Relaxed structures from a DFT study of TiCl2 adsorbed on Si-terminated C49-TiSi2(021) (axes a < c < b)

They can include metastable forms and reference structures, such as a clean host or a free molecule. Learned potentials proposed many of the starting structures, and made any amorphous part.

A slab (Cl2Si60Ti31), relaxed in rev-vdW-DF2 with the first 50 atoms held:
93
Lattice="11.7086 0 0 -1.6479 11.592 0 0 0 25" pbc="T T F"
Si 1.822 2.099 6
Si 10.859 4.418 6
Si 8.188 6.736 6
Si 5.517 9.055 6
Si 2.845 11.373 6
Si 8.806 2.053 6.371
Si 6.135 4.371 6.371
Si 3.464 6.689 6.371
Si 0.793 9.008 6.371
Si 9.83 11.326 6.371
Ti 7.108 0.096 7.026
Ti 4.437 2.414 7.026
Ti 1.766 4.732 7.026
Ti -0.906 7.051 7.026
Ti 8.132 9.369 7.026
Ti 11.299 2.226 7.299
Ti 8.627 4.544 7.299
Ti 5.956 6.863 7.299
Ti 3.285 9.181 7.299
Ti 0.614 11.499 7.299
Si 9.6 0.269 7.954
Si 6.929 2.587 7.954
Si 4.258 4.906 7.954
Si 1.586 7.224 7.954
Si -1.085 9.543 7.954
Si 4.876 0.222 8.325
Si 2.205 2.541 8.325
Si -0.466 4.859 8.325
Si 8.571 7.177 8.325
Si 5.9 9.496 8.325
Si 0.732 0.844 9.162
Si 9.77 3.162 9.162
Si 7.098 5.481 9.162
Si 4.427 7.799 9.162
Si 1.756 10.117 9.162
Si 7.717 0.797 9.533
Si 5.045 3.115 9.533
Si 2.374 5.434 9.533
Si -0.297 7.752 9.533
Si 8.74 10.07 9.533
Ti 3.347 1.158 10.188
Ti 0.676 3.477 10.188
Ti 9.713 5.795 10.188
Ti 7.042 8.114 10.188
Ti 4.371 10.432 10.188
Ti 10.209 0.97 10.46
Ti 7.538 3.289 10.46
Ti 4.866 5.607 10.46
Ti 2.195 7.926 10.46
Ti -0.476 10.244 10.46
Si 5.842 1.335 11.141
Si 3.197 3.642 11.112
Si 0.492 5.974 11.131
Si 9.54 8.284 11.131
Si 6.851 10.633 11.112
Si 1.151 1.312 11.512
Si 10.16 3.643 11.535
Si 7.519 5.935 11.535
Si 4.831 8.279 11.512
Si 2.171 10.596 11.523
Si 8.708 1.95 12.33
Si 6.048 4.259 12.33
Si 3.366 6.583 12.323
Si 0.696 8.897 12.315
Si 9.739 11.214 12.323
Si 1.318 4.137 12.719
Si 7.605 8.842 12.719
Si 3.923 1.813 12.81
Si 10.292 6.462 12.794
Si 4.937 11.095 12.81
Ti 11.261 2.151 13.335
Ti 5.887 6.815 13.335
Ti 3.221 9.118 13.359
Ti 0.56 11.428 13.359
Ti 8.597 4.509 13.515
Ti 6.459 2.046 13.61
Ti 3.783 4.365 13.597
Ti 1.133 6.674 13.57
Ti 10.143 9.017 13.57
Ti 7.484 11.315 13.597
Si 2.101 2.449 14.347
Si -0.393 4.551 14.314
Si 8.256 7.207 14.314
Si 5.824 9.38 14.347
Si 4.796 0.13 14.375
Si 3.529 6.77 14.646
Si 0.838 9.06 14.642
Si 9.901 11.402 14.646
Si 8.898 2.101 14.655
Si 6.17 4.468 14.655
Ti 10.34 6.517 15.475
Cl 8.862 4.815 16.208
Cl -0.653 7.34 17.422

A slab (Cl2Si60Ti31), relaxed in rev-vdW-DF2 with the first 50 atoms held:
93
Lattice="11.7086 0 0 -1.6479 11.592 0 0 0 25" pbc="T T F"
Si 1.822 2.099 6
Si 10.859 4.418 6
Si 8.188 6.736 6
Si 5.517 9.055 6
Si 2.845 11.373 6
Si 8.806 2.053 6.371
Si 6.135 4.371 6.371
Si 3.464 6.689 6.371
Si 0.793 9.008 6.371
Si 9.83 11.326 6.371
Ti 7.108 0.096 7.026
Ti 4.437 2.414 7.026
Ti 1.766 4.732 7.026
Ti -0.906 7.051 7.026
Ti 8.132 9.369 7.026
Ti 11.299 2.226 7.299
Ti 8.627 4.544 7.299
Ti 5.956 6.863 7.299
Ti 3.285 9.181 7.299
Ti 0.614 11.499 7.299
Si 9.6 0.269 7.954
Si 6.929 2.587 7.954
Si 4.258 4.906 7.954
Si 1.586 7.224 7.954
Si -1.085 9.543 7.954
Si 4.876 0.222 8.325
Si 2.205 2.541 8.325
Si -0.466 4.859 8.325
Si 8.571 7.177 8.325
Si 5.9 9.496 8.325
Si 0.732 0.844 9.162
Si 9.77 3.162 9.162
Si 7.098 5.481 9.162
Si 4.427 7.799 9.162
Si 1.756 10.117 9.162
Si 7.717 0.797 9.533
Si 5.045 3.115 9.533
Si 2.374 5.434 9.533
Si -0.297 7.752 9.533
Si 8.74 10.07 9.533
Ti 3.347 1.158 10.188
Ti 0.676 3.477 10.188
Ti 9.713 5.795 10.188
Ti 7.042 8.114 10.188
Ti 4.371 10.432 10.188
Ti 10.209 0.97 10.46
Ti 7.538 3.289 10.46
Ti 4.866 5.607 10.46
Ti 2.195 7.926 10.46
Ti -0.476 10.244 10.46
Si 5.843 1.337 11.135
Si 0.505 5.968 11.14
Si 9.53 8.301 11.124
Si 6.865 10.61 11.134
Si 3.179 3.653 11.171
Si 1.128 1.299 11.503
Si 10.172 3.632 11.498
Si 7.49 5.955 11.506
Si 4.835 8.266 11.514
Si 2.173 10.581 11.493
Si 8.705 1.942 12.319
Si 6.017 4.259 12.33
Si 3.361 6.56 12.319
Si 0.699 8.878 12.315
Si 9.727 11.208 12.324
Si 3.946 1.818 12.819
Si 1.281 4.139 12.808
Si 10.285 6.498 12.768
Si 7.613 8.782 12.806
Si 4.956 11.098 12.805
Ti 11.218 2.177 13.323
Ti 8.579 4.5 13.308
Ti 3.228 9.139 13.317
Ti 0.582 11.39 13.298
Ti 5.892 6.806 13.362
Ti 6.467 2.052 13.614
Ti 1.117 6.683 13.599
Ti 10.156 9.007 13.604
Ti 7.495 11.327 13.616
Ti 3.809 4.361 13.71
Si 1.992 2.108 14.323
Si 10.997 4.778 14.309
Si 4.807 0.108 14.365
Si 8.488 7.083 14.357
Si 5.828 9.415 14.372
Si 8.886 2.158 14.636
Si 6.296 4.477 14.633
Si 3.521 6.857 14.63
Si 0.871 9.088 14.633
Si 9.951 11.441 14.641
Ti 1.416 4.13 15.547
Cl 3.581 4.198 16.363
Cl 0.267 3.378 17.301

A slab (Cl2Si60Ti31), relaxed in rev-vdW-DF2 with the first 50 atoms held:
93
Lattice="11.7086 0 0 -1.6479 11.592 0 0 0 25" pbc="T T F"
Si 1.822 2.099 6
Si 10.859 4.418 6
Si 8.188 6.736 6
Si 5.517 9.055 6
Si 2.845 11.373 6
Si 8.806 2.053 6.371
Si 6.135 4.371 6.371
Si 3.464 6.689 6.371
Si 0.793 9.008 6.371
Si 9.83 11.326 6.371
Ti 7.108 0.096 7.026
Ti 4.437 2.414 7.026
Ti 1.766 4.732 7.026
Ti -0.906 7.051 7.026
Ti 8.132 9.369 7.026
Ti 11.299 2.226 7.299
Ti 8.627 4.544 7.299
Ti 5.956 6.863 7.299
Ti 3.285 9.181 7.299
Ti 0.614 11.499 7.299
Si 9.6 0.269 7.954
Si 6.929 2.587 7.954
Si 4.258 4.906 7.954
Si 1.586 7.224 7.954
Si -1.085 9.543 7.954
Si 4.876 0.222 8.325
Si 2.205 2.541 8.325
Si -0.466 4.859 8.325
Si 8.571 7.177 8.325
Si 5.9 9.496 8.325
Si 0.732 0.844 9.162
Si 9.77 3.162 9.162
Si 7.098 5.481 9.162
Si 4.427 7.799 9.162
Si 1.756 10.117 9.162
Si 7.717 0.797 9.533
Si 5.045 3.115 9.533
Si 2.374 5.434 9.533
Si -0.297 7.752 9.533
Si 8.74 10.07 9.533
Ti 3.347 1.158 10.188
Ti 0.676 3.477 10.188
Ti 9.713 5.795 10.188
Ti 7.042 8.114 10.188
Ti 4.371 10.432 10.188
Ti 10.209 0.97 10.46
Ti 7.538 3.289 10.46
Ti 4.866 5.607 10.46
Ti 2.195 7.926 10.46
Ti -0.476 10.244 10.46
Si 5.844 1.336 11.135
Si 3.172 3.654 11.134
Si 0.511 5.967 11.124
Si 9.533 8.295 11.14
Si 6.864 10.617 11.171
Si 1.137 1.314 11.514
Si 10.184 3.617 11.506
Si 7.507 5.945 11.497
Si 4.822 8.255 11.503
Si 2.156 10.596 11.493
Si 8.712 1.919 12.331
Si 6.04 4.254 12.319
Si 3.361 6.571 12.324
Si 0.677 8.897 12.315
Si 9.716 11.206 12.319
Si 3.924 1.831 12.805
Si 1.258 4.137 12.806
Si 10.328 6.46 12.769
Si 7.612 8.806 12.808
Si 4.939 11.117 12.819
Ti 8.59 4.49 13.308
Ti 5.919 6.776 13.324
Ti 3.18 9.134 13.298
Ti 0.579 11.438 13.317
Ti 11.251 2.155 13.362
Ti 6.464 2.054 13.614
Ti 3.793 4.377 13.617
Ti 1.121 6.686 13.604
Ti 10.154 9.002 13.598
Ti 7.476 11.34 13.71
Si 8.524 6.923 14.309
Si 5.499 9.222 14.323
Si 4.773 0.137 14.365
Si 2.135 2.458 14.372
Si -0.548 4.763 14.357
Si 8.889 2.227 14.633
Si 6.228 4.464 14.636
Si 3.56 6.825 14.641
Si 0.861 9.096 14.633
Si 9.988 11.407 14.63
Ti 7.582 8.938 15.548
Cl 7.347 11.09 16.364
Cl 6.993 7.691 17.298

A slab (Cl2Si60Ti31), relaxed in rev-vdW-DF2 with the first 50 atoms held:
93
Lattice="11.7086 0 0 -1.6479 11.592 0 0 0 25" pbc="T T F"
Si 1.822 2.099 6
Si 10.859 4.418 6
Si 8.188 6.736 6
Si 5.517 9.055 6
Si 2.845 11.373 6
Si 8.806 2.053 6.371
Si 6.135 4.371 6.371
Si 3.464 6.689 6.371
Si 0.793 9.008 6.371
Si 9.83 11.326 6.371
Ti 7.108 0.096 7.026
Ti 4.437 2.414 7.026
Ti 1.766 4.732 7.026
Ti -0.906 7.051 7.026
Ti 8.132 9.369 7.026
Ti 11.299 2.226 7.299
Ti 8.627 4.544 7.299
Ti 5.956 6.863 7.299
Ti 3.285 9.181 7.299
Ti 0.614 11.499 7.299
Si 9.6 0.269 7.954
Si 6.929 2.587 7.954
Si 4.258 4.906 7.954
Si 1.586 7.224 7.954
Si -1.085 9.543 7.954
Si 4.876 0.222 8.325
Si 2.205 2.541 8.325
Si -0.466 4.859 8.325
Si 8.571 7.177 8.325
Si 5.9 9.496 8.325
Si 0.732 0.844 9.162
Si 9.77 3.162 9.162
Si 7.098 5.481 9.162
Si 4.427 7.799 9.162
Si 1.756 10.117 9.162
Si 7.717 0.797 9.533
Si 5.045 3.115 9.533
Si 2.374 5.434 9.533
Si -0.297 7.752 9.533
Si 8.74 10.07 9.533
Ti 3.347 1.158 10.188
Ti 0.676 3.477 10.188
Ti 9.713 5.795 10.188
Ti 7.042 8.114 10.188
Ti 4.371 10.432 10.188
Ti 10.209 0.97 10.46
Ti 7.538 3.289 10.46
Ti 4.866 5.607 10.46
Ti 2.195 7.926 10.46
Ti -0.476 10.244 10.46
Si 5.841 1.337 11.135
Si 3.18 3.648 11.129
Si 0.504 5.967 11.116
Si 9.527 8.28 11.14
Si 6.858 10.624 11.124
Si 1.152 1.315 11.517
Si 10.174 3.622 11.501
Si 7.494 5.939 11.495
Si 4.831 8.285 11.513
Si 2.171 10.598 11.531
Si 8.711 1.946 12.332
Si 6.042 4.262 12.33
Si 3.383 6.583 12.318
Si 0.698 8.901 12.313
Si 9.738 11.226 12.323
Si 3.926 1.817 12.812
Si 1.283 4.135 12.785
Si 10.351 6.459 12.771
Si 7.601 8.854 12.777
Si 4.938 11.1 12.81
Ti 11.263 2.174 13.343
Ti 8.6 4.511 13.347
Ti 5.913 6.825 13.335
Ti 3.218 9.114 13.376
Ti 0.56 11.43 13.372
Ti 1.161 6.665 13.534
Ti 6.465 2.056 13.611
Ti 3.793 4.368 13.602
Ti 10.138 9.022 13.56
Ti 7.481 11.334 13.609
Si 8.368 7.071 14.263
Si 4.807 0.141 14.382
Si 2.121 2.446 14.362
Si -0.543 4.636 14.368
Si 5.812 9.407 14.365
Si 6.222 4.482 14.648
Si 3.549 6.776 14.642
Si 9.906 11.414 14.643
Si 8.904 2.162 14.654
Si 0.804 9.032 14.663
Ti -0.956 6.875 15.488
Cl 8.628 6.826 16.607
Cl 0.326 7.118 17.306

A slab (Cl2Si60Ti31), relaxed in rev-vdW-DF2 with the first 50 atoms held:
93
Lattice="11.7086 0 0 -1.6479 11.592 0 0 0 25" pbc="T T F"
Si 1.822 2.099 6
Si 10.859 4.418 6
Si 8.188 6.736 6
Si 5.517 9.055 6
Si 2.845 11.373 6
Si 8.806 2.053 6.371
Si 6.135 4.371 6.371
Si 3.464 6.689 6.371
Si 0.793 9.008 6.371
Si 9.83 11.326 6.371
Ti 7.108 0.096 7.026
Ti 4.437 2.414 7.026
Ti 1.766 4.732 7.026
Ti -0.906 7.051 7.026
Ti 8.132 9.369 7.026
Ti 11.299 2.226 7.299
Ti 8.627 4.544 7.299
Ti 5.956 6.863 7.299
Ti 3.285 9.181 7.299
Ti 0.614 11.499 7.299
Si 9.6 0.269 7.954
Si 6.929 2.587 7.954
Si 4.258 4.906 7.954
Si 1.586 7.224 7.954
Si -1.085 9.543 7.954
Si 4.876 0.222 8.325
Si 2.205 2.541 8.325
Si -0.466 4.859 8.325
Si 8.571 7.177 8.325
Si 5.9 9.496 8.325
Si 0.732 0.844 9.162
Si 9.77 3.162 9.162
Si 7.098 5.481 9.162
Si 4.427 7.799 9.162
Si 1.756 10.117 9.162
Si 7.717 0.797 9.533
Si 5.045 3.115 9.533
Si 2.374 5.434 9.533
Si -0.297 7.752 9.533
Si 8.74 10.07 9.533
Ti 3.347 1.158 10.188
Ti 0.676 3.477 10.188
Ti 9.713 5.795 10.188
Ti 7.042 8.114 10.188
Ti 4.371 10.432 10.188
Ti 10.209 0.97 10.46
Ti 7.538 3.289 10.46
Ti 4.866 5.607 10.46
Ti 2.195 7.926 10.46
Ti -0.476 10.244 10.46
Si 5.841 1.34 11.131
Si 3.174 3.654 11.131
Si 0.499 5.975 11.131
Si 9.542 8.29 11.131
Si 6.869 10.612 11.142
Si 1.153 1.324 11.516
Si 10.186 3.646 11.516
Si 7.512 5.957 11.512
Si 4.829 8.262 11.515
Si 2.17 10.594 11.512
Si 8.714 1.956 12.323
Si 6.04 4.262 12.32
Si 0.698 8.898 12.32
Si 9.748 11.221 12.323
Si 3.385 6.598 12.391
Si 3.92 1.821 12.808
Si 1.255 4.145 12.787
Si 10.288 6.456 12.808
Si 7.646 8.773 12.801
Si 4.938 11.123 12.802
Ti 11.254 2.175 13.333
Ti 8.566 4.495 13.34
Ti 5.927 6.802 13.337
Ti 3.229 9.144 13.337
Ti 0.574 11.432 13.341
Ti 6.452 2.051 13.616
Ti 3.776 4.363 13.59
Ti 1.117 6.671 13.59
Ti 10.159 8.995 13.616
Ti 7.507 11.348 13.59
Si 4.776 0.13 14.349
Si 8.492 7.066 14.349
Si 5.836 9.423 14.304
Si 2.12 2.457 14.353
Si -0.537 4.763 14.353
Si 8.883 2.155 14.639
Si 6.186 4.467 14.638
Si 0.88 9.072 14.638
Si 9.92 11.416 14.639
Si 3.515 6.748 14.777
Ti 4.84 8.269 16.25
Cl 6.275 7.049 17.41
Cl 3.426 9.517 17.407
